Relaxed crystal structures

GeB2O5 (P21/c), relaxed in HSE06:
{"group": "P2_1/c", "cell": {"a": 4.675, "b": 7.458, "c": 8.405, "beta": 93.1}, "sites": [["Ge", "4e", 1.0957, 0.0069, 0.3386], ["B", "4e", 0.3928, 0.2434, 0.062], ["B", "4e", 0.4696, 0.4416, 0.3151], ["O", "4e", 0.1184, 0.3522, 0.0129], ["O", "4e", 0.535, 0.3123, 0.4326], ["O", "4e", 0.5801, 0.3744, 0.1587], ["O", "4e", 0.3266, 0.1007, 0.1744], ["O", "4e", 0.1791, 0.4934, 0.3026]]}

SnB2O5 (P21/c), relaxed in HSE06:
{"group": "P2_1/c", "cell": {"a": 4.372, "b": 6.951, "c": 8.867, "beta": 90.5}, "sites": [["Sn", "4e", 0.9928, 0.1162, 0.3296], ["B", "4e", 0.4676, 0.2699, 0.0753], ["B", "4e", 0.5354, 0.4161, 0.3288], ["O", "4e", 0.2268, 0.3992, 0.0292], ["O", "4e", 0.6467, 0.2815, 0.4428], ["O", "4e", 0.686, 0.3453, 0.1893], ["O", "4e", 0.3247, 0.1046, 0.1523], ["O", "4e", 0.2092, 0.4201, 0.32]]}

Al2GeO5 (P-1), relaxed in HSE06:
{"group": "P-1", "cell": {"a": 5.641, "b": 7.263, "c": 8.027, "alpha": 73.9, "beta": 89.8, "gamma": 78.84}, "sites": [["Al", "2i", 0.0448, 0.3171, 0.2971], ["Al", "2i", 0.1411, 0.9025, 0.3901], ["Al", "2i", 0.3395, 0.1074, 0.0889], ["Al", "2i", 0.4483, 0.7083, 0.6974], ["Ge", "2i", 0.2059, 0.7018, 0.0658], ["Ge", "2i", 0.309, 0.2942, 0.6678], ["O", "2i", 0.0477, 0.2907, 0.0598], ["O", "2i", 0.0591, 0.2823, 0.5479], ["O", "2i", 0.1364, 0.8823, 0.6307], ["O", "2i", 0.165, 0.898, 0.1596], ["O", "2i", 0.2516, 0.5119, 0.7314], ["O", "2i", 0.2578, 0.4879, 0.2426], ["O", "2i", 0.3213, 0.1186, 0.3181], ["O", "2i", 0.3736, 0.1038, 0.8627], ["O", "2i", 0.4432, 0.7264, 0.4608], ["O", "2i", 0.4454, 0.7181, 0.9278]]}

Rh2GeO5 (P-1), relaxed in HSE06:
{"group": "P-1", "cell": {"a": 5.946, "b": 7.483, "c": 8.415, "alpha": 73.9, "beta": 91.27, "gamma": 79.19}, "sites": [["Rh", "2i", 0.0449, 0.3185, 0.2953], ["Rh", "2i", 0.1408, 0.8958, 0.388], ["Rh", "2i", 0.3392, 0.1054, 0.0864], ["Rh", "2i", 0.4513, 0.6964, 0.7004], ["Ge", "2i", 0.2108, 0.704, 0.0574], ["Ge", "2i", 0.3168, 0.2914, 0.664], ["O", "2i", 0.0381, 0.3, 0.0569], ["O", "2i", 0.067, 0.2936, 0.545], ["O", "2i", 0.1393, 0.8831, 0.6274], ["O", "2i", 0.1565, 0.8985, 0.1433], ["O", "2i", 0.2601, 0.4973, 0.7332], ["O", "2i", 0.2592, 0.5022, 0.2342], ["O", "2i", 0.3225, 0.1146, 0.3179], ["O", "2i", 0.3693, 0.0972, 0.8471], ["O", "2i", 0.4424, 0.7082, 0.4555], ["O", "2i", 0.4525, 0.7029, 0.9389]]}

Ga2GeO5 (P-1), relaxed in HSE06:
{"group": "P-1", "cell": {"a": 5.864, "b": 7.46, "c": 8.232, "alpha": 74.01, "beta": 89.92, "gamma": 78.77}, "sites": [["Ga", "2i", 0.0421, 0.3259, 0.2961], ["Ga", "2i", 0.1385, 0.8997, 0.3865], ["Ga", "2i", 0.3325, 0.1134, 0.0822], ["Ga", "2i", 0.4499, 0.7045, 0.6986], ["Ge", "2i", 0.2082, 0.7028, 0.0646], ["Ge", "2i", 0.312, 0.2913, 0.6677], ["O", "2i", 0.0374, 0.2949, 0.0548], ["O", "2i", 0.0663, 0.2843, 0.5523], ["O", "2i", 0.1377, 0.8782, 0.6292], ["O", "2i", 0.1641, 0.8966, 0.1535], ["O", "2i", 0.2559, 0.504, 0.7296], ["O", "2i", 0.2581, 0.4957, 0.2383], ["O", "2i", 0.3176, 0.1234, 0.314], ["O", "2i", 0.3735, 0.1041, 0.8564], ["O", "2i", 0.4478, 0.725, 0.4575], ["O", "2i", 0.4429, 0.7144, 0.9331]]}
